Relaxed structures: Cmc21 MoP2(010) on Pm-3m MgAg(110)

6 cells of MoP2(010) on 6 of MgAg(110), with [100] along [1-10]; the film is strained by −1.2% and −1.8% in the plane and +0.8% along its normal. The learned potential PET-MAD placed the film on the substrate, for up to three pairs of terminations. DFT then relaxed up to 6 Å on each side of the interface, with the rest of the substrate held and the rest of the film rigid, and the same atoms of each slab alone.

The interface (30 Ag, 30 Mg, 36 Mo and 72 P atoms), relaxed in r2SCAN+rVV10:
168
Lattice="0 9.2937 0 -9.8574 0 0 0 0 40.32" pbc="T T F"
Mg -9.856 0.001 6.616
Mg -6.571 0.001 6.616
Mg -3.285 0.001 6.616
Mg -9.856 4.648 6.616
Mg -6.571 4.648 6.616
Mg -3.285 4.648 6.616
Ag -8.213 2.325 6.833
Ag -4.927 2.325 6.833
Ag -1.642 2.325 6.833
Ag -8.213 6.972 6.833
Ag -4.927 6.972 6.833
Ag -1.642 6.972 6.833
Mg -6.571 2.321 9.048
Mg -3.285 2.321 9.048
Mg 0.001 2.321 9.048
Ag -8.215 4.645 8.973
Ag -4.929 4.645 8.973
Ag -1.643 4.645 8.973
Mg -6.571 6.968 9.048
Mg -3.285 6.968 9.048
Mg 0.001 6.968 9.048
Ag -8.215 9.292 8.973
Ag -4.929 9.292 8.973
Ag -1.643 9.292 8.973
Mg -6.572 0 11.312
Mg -3.286 0 11.312
Mg 0 0 11.312
Ag -8.214 2.323 11.312
Ag -4.929 2.323 11.312
Ag -1.643 2.323 11.312
Mg -6.572 4.647 11.312
Mg -3.286 4.647 11.312
Mg 0 4.647 11.312
Ag -8.214 6.97 11.312
Ag -4.929 6.97 11.312
Ag -1.643 6.97 11.312
Mg -3.303 2.326 13.467
Mg -9.833 2.327 13.575
Mg -6.646 2.326 13.637
Ag -8.243 4.678 13.569
Mg -3.281 6.973 13.618
Ag -8.244 9.268 13.568
Ag -4.873 0.015 13.718
Ag -1.656 0.021 13.749
Ag -4.873 4.638 13.718
Ag -1.657 4.632 13.749
Mg -6.567 6.973 13.673
Mg 0 6.973 13.652
Ag -4.816 2.328 15.682
Ag -1.851 2.329 15.676
Mg -6.667 9.263 15.849
Mg -9.736 0.327 15.926
Mg -9.737 4.331 15.927
Mg -6.666 4.687 15.85
Ag -4.728 6.976 15.946
Ag -1.715 6.975 15.894
Ag -8.377 6.976 16.1
Mg -3.21 0.011 16.425
Mg -3.212 4.647 16.425
Ag -7.899 2.329 16.541
P -0.703 2.331 17.899
P -5.525 2.333 18.008
P -5.553 5.398 17.981
P -0.671 5.53 17.966
P -0.671 8.427 17.967
P -5.554 8.559 17.981
Mo -9.107 0.784 19.143
Mo -9.107 3.88 19.143
Mo -9.067 6.979 19.217
Mo -4.18 6.979 19.198
Mo -4.155 0.778 19.258
Mo -4.155 3.886 19.259
P -7.211 2.332 19.353
P -2.279 2.333 19.369
P -7.202 5.434 19.372
P -2.286 5.4 19.371
P -7.202 8.524 19.373
P -2.286 8.558 19.371
P -9.655 2.332 20.954
P -4.756 2.331 21.043
P -9.659 5.417 20.986
P -4.737 5.435 21.015
P -9.659 8.54 20.986
P -4.737 8.522 21.015
Mo -6.649 0.783 21.229
Mo -1.699 0.784 21.227
Mo -6.649 3.88 21.229
Mo -1.699 3.879 21.227
Mo -6.634 6.978 21.24
Mo -1.703 6.978 21.22
P -8.129 2.332 22.462
P -3.178 2.332 22.482
P -8.119 5.431 22.475
P -3.175 5.432 22.477
P -8.119 8.527 22.475
P -3.175 8.526 22.477
P -5.661 0.774 23.546
P -0.732 0.774 23.546
P -5.661 3.872 23.546
P -0.732 3.872 23.546
P -5.661 6.97 23.546
P -0.732 6.97 23.546
Mo -9.106 2.342 24.77
Mo -4.177 2.342 24.77
Mo -9.106 5.44 24.77
Mo -4.177 5.44 24.77
Mo -9.106 8.538 24.77
Mo -4.177 8.538 24.77
P -7.216 0.8 25.026
P -2.287 0.8 25.026
P -7.216 3.898 25.026
P -2.287 3.898 25.026
P -7.216 6.996 25.026
P -2.287 6.996 25.026
P -9.679 0.8 26.61
P -4.75 0.8 26.61
P -9.679 3.897 26.61
P -4.75 3.897 26.61
P -9.679 6.995 26.61
P -4.75 6.995 26.61
Mo -6.641 2.34 26.866
Mo -1.712 2.34 26.866
Mo -6.641 5.438 26.866
Mo -1.712 5.438 26.866
Mo -6.641 8.536 26.866
Mo -1.712 8.536 26.866
P -8.126 0.775 28.089
P -3.197 0.775 28.089
P -8.126 3.873 28.089
P -3.197 3.873 28.089
P -8.126 6.971 28.089
P -3.197 6.971 28.089
P -5.634 2.33 29.158
P -0.705 2.33 29.158
P -5.634 5.428 29.158
P -0.705 5.428 29.158
P -5.634 8.526 29.158
P -0.705 8.526 29.158
Mo -9.102 0.782 30.389
Mo -4.174 0.782 30.389
Mo -9.102 3.88 30.389
Mo -4.174 3.88 30.389
Mo -9.102 6.977 30.389
Mo -4.174 6.977 30.389
P -7.198 2.33 30.619
P -2.269 2.33 30.619
P -7.198 5.428 30.619
P -2.269 5.428 30.619
P -7.198 8.526 30.619
P -2.269 8.526 30.619
P -9.661 2.329 32.326
P -4.732 2.329 32.326
P -9.661 5.426 32.326
P -4.732 5.426 32.326
P -9.661 8.524 32.326
P -4.732 8.524 32.326
Mo -6.648 0.783 32.377
Mo -1.72 0.783 32.377
Mo -6.648 3.881 32.377
Mo -1.72 3.881 32.377
Mo -6.648 6.979 32.377
Mo -1.72 6.979 32.377
P -8.027 2.326 33.771
P -3.098 2.326 33.771
P -8.027 5.424 33.771
P -3.098 5.424 33.771
P -8.027 8.522 33.771
P -3.098 8.522 33.771

The strained slab of Cmc21 MoP2(010) alone (36 Mo and 72 P atoms), relaxed in r2SCAN+rVV10:
108
Lattice="0 9.2937 0 -9.8574 0 0 0 0 30.24" pbc="T T F"
P -5.619 2.336 7.186
P -0.69 2.336 7.186
P -5.619 5.434 7.186
P -0.69 5.434 7.186
P -5.619 8.532 7.186
P -0.69 8.532 7.186
Mo -9.16 0.787 8.508
Mo -4.231 0.787 8.508
Mo -9.16 3.885 8.508
Mo -4.231 3.885 8.508
Mo -9.16 6.983 8.508
Mo -4.231 6.983 8.508
P -7.225 2.337 8.674
P -2.296 2.337 8.674
P -7.225 5.435 8.674
P -2.296 5.435 8.674
P -7.225 8.533 8.674
P -2.296 8.533 8.674
P -9.679 2.336 10.312
P -4.751 2.336 10.312
P -9.679 5.434 10.312
P -4.751 5.434 10.312
P -9.679 8.532 10.312
P -4.751 8.532 10.312
Mo -6.649 0.787 10.53
Mo -1.72 0.787 10.53
Mo -6.649 3.885 10.53
Mo -1.72 3.885 10.53
Mo -6.649 6.983 10.53
Mo -1.72 6.983 10.53
P -8.126 2.337 11.778
P -3.197 2.337 11.778
P -8.126 5.435 11.778
P -3.197 5.435 11.778
P -8.126 8.533 11.778
P -3.197 8.533 11.778
P -5.677 0.777 12.847
P -0.748 0.777 12.847
P -5.677 3.875 12.847
P -0.748 3.875 12.847
P -5.677 6.973 12.847
P -0.748 6.973 12.847
Mo -9.122 2.345 14.071
Mo -4.194 2.345 14.071
Mo -9.122 5.443 14.071
Mo -4.194 5.443 14.071
Mo -9.122 8.541 14.071
Mo -4.194 8.541 14.071
P -7.232 0.803 14.327
P -2.303 0.803 14.327
P -7.232 3.901 14.327
P -2.303 3.901 14.327
P -7.232 6.999 14.327
P -2.303 6.999 14.327
P -9.695 0.803 15.911
P -4.766 0.803 15.911
P -9.695 3.9 15.911
P -4.766 3.9 15.911
P -9.695 6.998 15.911
P -4.766 6.998 15.911
Mo -6.657 2.343 16.167
Mo -1.728 2.343 16.167
Mo -6.657 5.441 16.167
Mo -1.728 5.441 16.167
Mo -6.657 8.538 16.167
Mo -1.728 8.538 16.167
P -8.142 0.778 17.39
P -3.213 0.778 17.39
P -8.142 3.876 17.39
P -3.213 3.876 17.39
P -8.142 6.974 17.39
P -3.213 6.974 17.39
P -5.65 2.333 18.459
P -0.721 2.333 18.459
P -5.65 5.431 18.459
P -0.721 5.431 18.459
P -5.65 8.528 18.459
P -0.721 8.528 18.459
Mo -9.119 0.784 19.69
Mo -4.19 0.784 19.69
Mo -9.119 3.882 19.69
Mo -4.19 3.882 19.69
Mo -9.119 6.98 19.69
Mo -4.19 6.98 19.69
P -7.214 2.333 19.92
P -2.286 2.333 19.92
P -7.214 5.431 19.92
P -2.286 5.431 19.92
P -7.214 8.529 19.92
P -2.286 8.529 19.92
P -9.677 2.331 21.627
P -4.749 2.331 21.627
P -9.677 5.429 21.627
P -4.749 5.429 21.627
P -9.677 8.527 21.627
P -4.749 8.527 21.627
Mo -6.665 0.786 21.678
Mo -1.736 0.786 21.678
Mo -6.665 3.884 21.678
Mo -1.736 3.884 21.678
Mo -6.665 6.982 21.678
Mo -1.736 6.982 21.678
P -8.043 2.329 23.072
P -3.115 2.329 23.072
P -8.043 5.427 23.072
P -3.115 5.427 23.072
P -8.043 8.525 23.072
P -3.115 8.525 23.072
